Relaxed point defects in ZnSiAl8In10P20 (P1)

Each is one defect in a periodic cell, named by the atoms that it adds and removes. Nearby atoms may have rearranged, and its site needn't be the most stable one. Unless it was free, the lattice is the bulk crystal's, which may come from another functional.

Si in place of one Zn atom (Al16In20P40Si3Zn, charge +2), relaxed in r2SCAN+rVV10:
80
Lattice="5.9944 4.4795 8.4184 -7.5837 10.1399 0.0023 -7.587 -5.6648 8.4157" pbc="T T T"
P -0.725 1.598 1.463
P -3.824 4.394 2.256
In -9.083 7.434 2.543
In -5.314 8.628 2.977
P -6.789 6.573 3.161
P -2.921 7.976 3.496
Al -0.782 0.964 3.786
P -2.357 -0.778 3.939
In -4.589 12.342 4.199
P -6.224 10.431 4.506
In -3.824 3.505 4.645
P -5.279 1.43 4.892
P -1.426 2.785 5.144
Al -10.59 4.701 5.075
Al -0.04 4.68 5.078
Al -6.805 5.953 5.452
P -8.366 4.177 5.606
P 2.206 4.169 5.604
In -6.069 -2.928 5.94
In -3.107 7.189 5.925
P -4.698 5.276 6.196
In -2.275 -1.656 6.344
P -0.765 6.346 6.653
P -11.337 6.37 6.651
Al -6.088 9.663 6.746
P -7.484 7.757 6.837
Al -2.307 10.936 7.148
Al -5.345 0.809 7.175
P -6.887 -0.988 7.326
P -3.86 9.168 7.35
In -12.11 2 7.559
In -1.505 2.046 7.58
P -3.18 0.137 7.886
P -0.18 10.248 7.876
In -8.317 3.226 7.966
In 2.223 3.257 7.967
P -9.821 1.193 8.258
P 0.795 1.184 8.268
Si -7.574 -5.625 8.408
Zn -4.576 4.518 8.41
P -5.944 2.601 8.547
P -2.902 12.808 8.542
Si -11.416 5.742 8.826
Si -0.817 5.69 8.84
P -12.964 4.018 8.99
P -2.307 4.011 8.994
In 2.93 6.966 9.211
In -7.625 6.967 9.253
P -9.359 5.044 9.508
P 1.265 5.05 9.539
In -6.87 -1.942 9.664
In -3.902 8.15 9.688
P -5.355 6.117 9.939
Al -3.044 -0.704 10.075
Al -0.047 9.39 10.064
P -4.452 -2.673 10.161
P -1.45 7.442 10.154
Al -9.868 0.51 10.517
Al -6.857 10.664 10.541
P -8.427 8.9 10.7
In -6.105 1.762 10.911
P -7.731 -0.173 11.278
In -2.311 3.008 11.348
P -4.712 9.993 11.273
P -3.787 0.93 11.608
Al -9.178 4.242 11.768
Al 1.399 4.244 11.806
P 0.065 2.305 11.941
Al -5.39 5.485 12.185
P -6.95 3.7 12.342
In -1.595 6.681 12.616
P -3.248 4.781 12.912
In -8.38 7.941 13.049
P -9.866 5.905 13.295
P -6.001 7.291 13.596
Al -3.856 0.297 13.883
P -1.698 -0.417 14.685
In -6.902 2.782 14.715
Al -3.12 4.019 15.138
P -4.505 2.103 15.238

Si in place of one Zn atom (Al16In20P40Si3Zn, charge +1, atomic moments summing to 0.4 μB), loosely relaxed in r2SCAN+rVV10:
80
Lattice="5.9944 4.4795 8.4184 -7.5837 10.1399 0.0023 -7.587 -5.6648 8.4157" pbc="T T T"
P -0.742 1.585 1.452
P -3.825 4.398 2.248
In -5.32 8.668 2.907
P -6.792 6.598 3.15
P -2.924 7.993 3.478
Al -0.78 0.973 3.772
P -2.35 -0.774 3.934
P -6.226 10.432 4.499
In -3.827 3.507 4.636
P -5.272 1.424 4.893
P -1.428 2.791 5.14
Al -10.591 4.706 5.081
Al -0.044 4.692 5.063
Al -6.809 5.956 5.439
P -8.362 4.174 5.605
P 2.191 4.168 5.59
In -3.11 7.195 5.905
In -6.063 -2.971 5.975
P -4.701 5.278 6.19
In -2.274 -1.659 6.337
P -0.767 6.353 6.649
P -11.306 6.372 6.664
Al -6.099 9.654 6.734
P -7.48 7.751 6.835
Al -5.354 0.796 7.177
Al -2.342 10.943 7.15
P -6.892 -1.003 7.327
P -3.871 9.159 7.344
In -1.548 2.034 7.569
In -12.132 2.075 7.602
P -3.2 0.119 7.89
In 2.12 3.206 7.935
P -0.191 10.284 7.875
In -8.311 3.244 7.982
P 0.718 1.134 8.266
P -9.833 1.21 8.254
Zn -4.569 4.518 8.409
Si -1.641 14.565 8.45
P -5.938 2.598 8.545
P -3.055 12.78 8.509
Si -11.297 5.709 8.836
Si -0.819 5.693 8.841
P -2.304 4.007 9.002
P -12.973 4.116 8.97
In 2.931 6.949 9.214
In -7.53 7.004 9.277
P 1.251 5.035 9.529
P -9.218 5.107 9.529
In -6.85 -1.988 9.657
In -3.864 8.173 9.695
P -5.279 6.13 9.957
P -4.416 -2.695 10.145
Al -3.044 -0.722 10.081
Al -0.042 9.413 10.058
P -1.424 7.453 10.158
Al -9.866 0.517 10.509
Al -6.866 10.659 10.549
P -8.425 8.902 10.718
In -6.099 1.755 10.913
In -3.102 11.924 10.929
P -7.729 -0.185 11.257
P -4.714 9.997 11.278
In -2.302 2.993 11.358
P -3.784 0.919 11.617
Al 1.402 4.236 11.803
Al -9.154 4.254 11.761
P 0.074 2.293 11.964
Al -5.377 5.494 12.198
P -6.934 3.701 12.348
In -12.175 6.678 12.598
In -1.589 6.679 12.617
P -3.239 4.775 12.92
In -8.392 7.948 13.072
P -9.868 5.9 13.297
P -6.004 7.296 13.607
Al -3.853 0.285 13.899
P -1.724 -0.44 14.729
In -6.906 2.803 14.729
P -4.511 2.102 15.244
Al -3.124 4.02 15.151

Si in place of one In atom (Al16In19P40Si3Zn2, charge +1), relaxed in r2SCAN+rVV10:
80
Lattice="5.9944 4.4795 8.4184 -7.5837 10.1399 0.0023 -7.587 -5.6648 8.4157" pbc="T T T"
In -3.016 2.493 0.84
P -0.736 1.68 1.531
P -3.794 4.43 2.269
In -5.314 8.657 2.932
P -6.8 6.588 3.156
Al -4.602 -0.223 3.402
P -2.934 7.953 3.538
Al -0.792 1.024 3.777
P -2.357 -0.765 3.927
In -4.552 12.308 4.195
P -6.234 10.435 4.505
In -3.821 3.506 4.644
P -5.284 1.438 4.947
P -1.409 2.851 5.144
Al -10.615 4.648 5.091
Al 0.02 4.728 5.077
Al -6.819 5.947 5.442
P 2.231 4.149 5.604
P -8.366 4.153 5.637
In -3.132 7.131 5.961
P -4.742 5.216 6.238
In -2.297 -1.69 6.304
P -11.347 6.337 6.653
P -0.763 6.35 6.667
Al -6.102 9.659 6.735
P -7.499 7.751 6.825
Al -5.351 0.77 7.233
Al -2.349 10.919 7.171
P -6.877 -1.021 7.328
P -3.879 9.123 7.343
In -12.116 2.042 7.596
In -1.497 2.075 7.57
P -3.166 0.141 7.85
P -0.175 10.247 7.846
In -8.333 3.214 8.01
In 2.266 3.222 7.987
P -9.819 1.175 8.254
P 0.774 1.18 8.259
Zn -7.594 -5.592 8.384
Zn -4.611 4.494 8.48
P -2.934 12.743 8.53
P -5.974 2.515 8.767
Si -11.393 5.687 8.839
Si -0.796 5.699 8.86
P -12.906 4.024 8.996
P -2.31 4.029 8.998
In -7.642 7.011 9.254
P -9.309 5.058 9.529
P 1.279 5.057 9.546
In -6.867 -1.954 9.685
In -3.891 8.172 9.704
P -5.369 6.149 9.949
Al -3.111 -0.687 10.04
Al -0.02 9.426 10.057
P -4.434 -2.691 10.157
P -1.427 7.463 10.166
Al -9.831 0.555 10.525
Al -6.875 10.668 10.535
P -8.485 8.939 10.689
Si -6.122 1.764 10.91
In -3.117 11.913 10.902
P -7.577 0.01 11.257
In -2.336 3.019 11.341
P -4.734 9.982 11.303
P -4.02 1.022 11.515
Al -9.152 4.18 11.758
P 0.045 2.318 11.926
P -6.861 3.517 12.225
Al -5.375 5.45 12.168
In -1.584 6.684 12.619
P -3.239 4.781 12.925
In -8.417 7.971 13.046
P -9.813 5.851 13.291
P -6.037 7.233 13.586
Al -3.869 0.307 13.829
In -0.112 1.493 14.331
P -1.75 -0.386 14.558
In -6.872 2.764 14.723
Al -3.106 3.995 15.151
P -4.495 2.085 15.25

In in place of one P atom (Al16In21P39Si2Zn2, charge -2), loosely relaxed in r2SCAN+rVV10:
80
Lattice="5.9944 4.4795 8.4184 -7.5837 10.1399 0.0023 -7.587 -5.6648 8.4157" pbc="T T T"
In -2.952 2.506 0.851
P -0.685 1.636 1.51
Al -6.023 5.003 1.665
Al -2.273 6.182 2.146
P -3.824 4.419 2.276
In -5.267 8.683 2.959
P -6.815 6.671 3.125
P -2.892 7.977 3.543
Al -0.774 1.007 3.753
P -2.336 -0.778 3.926
In -4.581 12.347 4.218
P -6.219 10.438 4.524
In -3.796 3.474 4.657
P -5.28 1.414 4.886
P -1.405 2.764 5.142
Al -10.61 4.674 5.077
Al -0.038 4.676 5.098
Al -6.854 5.978 5.376
P -8.379 4.164 5.59
P 2.193 4.15 5.639
In -6.087 -2.983 5.941
In -3.053 7.109 5.954
P -4.771 5.287 6.097
In -2.309 -1.702 6.312
P -0.682 6.398 6.648
P -11.336 6.314 6.674
Al -6.064 9.615 6.741
Al -9.107 -0.47 6.768
P -7.504 7.739 6.824
Al -5.352 0.779 7.167
Al -2.354 10.913 7.17
P -6.877 -1.018 7.346
P -3.841 9.086 7.324
In -12.131 2.036 7.586
In -1.485 2.011 7.615
P -3.201 0.069 7.85
P -0.188 10.259 7.862
In -8.397 3.188 7.951
In 2.215 3.205 8.001
P 0.824 1.099 8.261
P -9.872 1.155 8.296
Zn -4.856 4.57 8.303
Zn -7.565 -5.648 8.395
P -6.045 2.575 8.504
P -2.963 12.734 8.508
Si -11.378 5.682 8.856
Si -0.715 5.781 8.863
P -12.879 4.011 9.017
In -2.515 4.092 8.963
In -7.642 7.027 9.275
P -9.301 5.054 9.523
P 1.363 5.101 9.542
In -6.869 -1.967 9.706
In -3.849 8.13 9.686
P -5.395 6.158 9.932
Al -3.086 -0.697 10.064
P -4.424 -2.698 10.171
P -1.374 7.543 10.179
Al -6.851 10.661 10.543
P -8.467 8.941 10.691
In -6.092 1.784 10.892
In -3.141 11.919 10.874
P -7.713 -0.149 11.299
P -4.714 9.96 11.28
In -2.303 2.957 11.389
P -3.841 0.887 11.633
Al -9.151 4.245 11.78
Al 1.423 4.242 11.784
P 0.125 2.29 11.979
Al -5.356 5.498 12.181
P -6.915 3.728 12.325
In -1.597 6.659 12.59
P -3.249 4.78 12.992
In -8.413 7.987 13.044
P -9.854 5.896 13.303
P -6.027 7.277 13.591
Al -3.839 0.262 13.882
P -1.713 -0.405 14.608
In -6.851 2.813 14.697
P -4.479 2.087 15.255

In in place of one P atom (Al16In21P39Si2Zn2, charge -1, atomic moments summing to 0.5 μB), loosely relaxed in r2SCAN+rVV10:
80
Lattice="5.9944 4.4795 8.4184 -7.5837 10.1399 0.0023 -7.587 -5.6648 8.4157" pbc="T T T"
In -2.969 2.5 0.841
P -0.702 1.628 1.498
Al -6.016 5.024 1.665
Al -2.268 6.185 2.153
P -3.824 4.425 2.264
In -5.263 8.692 2.959
P -6.796 6.67 3.149
P -2.891 7.983 3.539
Al -0.778 0.995 3.736
P -2.349 -0.78 3.922
In -4.585 12.347 4.215
P -6.226 10.442 4.519
In -3.8 3.467 4.626
P -5.279 1.411 4.885
P -1.408 2.774 5.103
Al -10.605 4.679 5.074
Al -0.032 4.684 5.1
Al -6.819 5.969 5.4
P 2.193 4.15 5.641
P -8.367 4.174 5.594
In -6.092 -2.989 5.929
In -3.053 7.158 5.951
P -4.711 5.274 6.127
In -9.881 8.412 6.299
P -0.687 6.427 6.632
P -11.336 6.313 6.667
Al -6.088 9.645 6.742
Al -9.103 -0.477 6.793
P -7.486 7.737 6.824
Al -5.349 0.746 7.155
Al -2.354 10.929 7.17
P -6.879 -1.036 7.349
P -3.862 9.119 7.33
In -1.555 1.973 7.513
In -12.117 2.043 7.588
P -3.204 0.033 7.84
P -0.185 10.275 7.864
In -8.385 3.193 7.951
In 2.208 3.21 8
P 0.762 1.138 8.253
P -9.854 1.163 8.306
Zn -4.92 4.536 8.308
Zn -15.144 4.489 8.394
P -6.03 2.527 8.522
P -2.971 12.738 8.517
Si -0.729 5.85 8.844
Si -11.373 5.686 8.853
P -12.871 4.013 9.015
In -2.432 4.038 9.013
In -7.601 6.991 9.257
P -9.292 5.048 9.522
P 1.323 5.104 9.535
In -6.872 -1.982 9.708
In -3.848 8.18 9.691
P -5.317 6.144 9.946
Al -3.063 -0.723 10.059
P -4.425 -2.701 10.169
P -1.383 7.576 10.186
Al 0.705 0.53 10.53
P -8.44 8.901 10.678
In -6.094 1.759 10.918
In -3.126 11.918 10.884
P -7.715 -0.162 11.3
P -4.733 9.985 11.282
In -2.38 2.96 11.477
P -3.836 0.858 11.634
Al -9.149 4.248 11.783
Al 1.406 4.24 11.777
P 0.076 2.304 11.956
Al -5.352 5.495 12.204
P -6.909 3.726 12.318
In -1.588 6.673 12.595
P -3.249 4.805 13.029
In -8.411 7.978 13.045
P -9.857 5.896 13.302
P -6.021 7.283 13.592
Al -3.835 0.253 13.891
P -1.708 -0.413 14.604
In -6.843 2.838 14.699
P -4.482 2.087 15.251

In in place of one Zn atom (Al16In21P40Si2Zn, charge +1), loosely relaxed in r2SCAN+rVV10:
80
Lattice="5.9944 4.4795 8.4184 -7.5837 10.1399 0.0023 -7.587 -5.6648 8.4157" pbc="T T T"
P -0.796 1.749 1.605
P -3.851 4.433 2.264
In -5.275 8.64 2.999
P -6.804 6.608 3.157
P -2.89 7.97 3.525
Al -0.802 1.013 3.833
P -2.352 -0.768 3.941
In -4.587 12.344 4.201
P -6.232 10.443 4.508
In -3.828 3.498 4.636
P -5.28 1.422 4.883
Al -10.61 4.681 5.089
Al -0.034 4.692 5.089
P -1.44 2.812 5.206
Al -6.812 5.951 5.432
P -8.374 4.175 5.598
P 2.206 4.177 5.597
In -6.055 -2.936 5.901
In -3.102 7.144 5.928
P -4.716 5.255 6.19
In -2.285 -1.671 6.332
Al -9.091 -0.483 6.727
P -11.327 6.353 6.665
P -0.755 6.356 6.668
Al -6.098 9.656 6.734
P -7.487 7.75 6.814
Al -5.357 0.794 7.166
Al -2.353 10.886 7.15
P -6.87 -1.018 7.327
P -3.879 9.106 7.333
In -12.077 1.989 7.579
In -1.544 2.045 7.615
P -3.198 0.122 7.873
P -0.193 10.26 7.878
In -8.319 3.226 7.959
In 2.184 3.227 7.953
P -9.79 1.168 8.261
P 0.748 1.165 8.254
In -7.581 -5.634 8.407
Zn -4.575 4.52 8.411
P -5.947 2.604 8.522
P -3.053 12.636 8.55
Si -11.349 5.719 8.85
Si -0.808 5.699 8.85
P -12.77 3.975 9.047
P -2.31 4.03 9.017
In -7.582 6.974 9.23
In 2.925 7.007 9.231
P -9.284 5.062 9.519
P 1.276 5.064 9.521
In -6.867 -1.926 9.694
In -3.893 8.158 9.696
P -5.331 6.119 9.95
Al -3.055 -0.714 10.063
Al -0.064 9.423 10.071
P -4.438 -2.686 10.163
P -1.443 7.455 10.161
Al -9.858 0.516 10.529
Al -6.866 10.658 10.528
P -8.427 8.891 10.651
In -6.12 1.795 10.89
In -3.132 11.895 10.963
P -7.719 -0.14 11.297
P -4.739 9.97 11.297
In -2.303 3.007 11.359
P -3.816 0.953 11.557
Al -9.163 4.248 11.78
Al 1.415 4.257 11.781
P 0.09 2.324 11.911
Al -5.379 5.492 12.199
P -6.936 3.713 12.355
In -1.593 6.681 12.616
P -3.239 4.778 12.926
In -8.39 7.942 13.001
P -9.869 5.898 13.303
P -6.019 7.278 13.61
Al -3.858 0.313 13.823
P -1.704 -0.357 14.471
In -6.889 2.795 14.731
P -4.496 2.095 15.235

In in place of one Si atom (Al16In21P40SiZn2, charge -1), relaxed in r2SCAN+rVV10:
80
Lattice="5.9944 4.4795 8.4184 -7.5837 10.1399 0.0023 -7.587 -5.6648 8.4157" pbc="T T T"
In -2.998 2.501 0.847
P -0.726 1.662 1.514
Al -2.296 6.209 2.117
P -3.847 4.427 2.26
In -5.338 8.634 2.947
P -6.825 6.569 3.184
P -2.928 8.001 3.507
Al -0.783 1.032 3.76
P -2.329 -0.75 3.898
In -7.578 2.218 4.216
In 2.989 2.242 4.229
P -6.233 10.451 4.505
In -3.825 3.502 4.634
P -5.27 1.416 4.889
Al -0.036 4.7 5.086
P -1.433 2.81 5.176
Al -6.835 5.938 5.451
P -8.393 4.168 5.624
P 2.193 4.205 5.64
In -3.114 7.16 5.898
P -4.72 5.257 6.191
In -2.282 -1.677 6.273
In 0.723 8.427 6.346
P -11.343 6.423 6.445
Al -9.084 -0.475 6.744
P -0.773 6.351 6.664
Al -6.112 9.654 6.72
P -7.491 7.744 6.833
Al -5.331 0.761 7.171
Al -2.365 10.919 7.158
P -6.866 -1.026 7.324
P -3.885 9.117 7.308
In -12.135 2 7.6
In -1.546 2.033 7.587
P -3.174 0.097 7.871
P -0.21 10.218 7.867
In -8.291 3.199 7.988
In 2.212 3.217 7.979
P 0.742 1.166 8.242
P -9.819 1.175 8.259
Zn -4.578 4.513 8.411
Zn 5.945 4.479 8.405
P -5.913 2.567 8.526
P -3.008 12.714 8.516
In -11.397 5.684 8.85
Si -0.8 5.696 8.846
P -13.05 3.838 9.023
P -2.304 4.029 8.993
In -7.559 6.967 9.266
P 1.28 5.07 9.524
P -9.101 4.991 9.586
In -6.902 -1.928 9.713
In -3.87 8.16 9.659
P -5.29 6.123 9.959
Al -3.063 -0.669 10.104
Al -0.064 9.419 10.07
P -1.433 7.446 10.167
P -4.505 -2.511 10.291
Al -6.876 10.652 10.513
P -8.433 8.891 10.678
In -6.105 1.782 10.91
In -3.122 11.908 10.893
P -4.726 9.966 11.229
P -7.757 -0.117 11.301
In -2.3 3.048 11.349
P -3.785 1.001 11.599
Al -9.11 4.233 11.805
Al 1.424 4.252 11.776
P 0.074 2.334 11.878
Al -5.373 5.502 12.214
P -6.897 3.69 12.403
P -3.227 4.797 12.939
In -8.411 7.976 13.057
P -9.865 5.897 13.3
Al -4.625 9.182 13.445
P -6.021 7.286 13.608
Al -3.813 0.305 13.861
In -0.113 1.509 14.282
P -1.717 -0.397 14.606
P -4.476 2.092 15.267
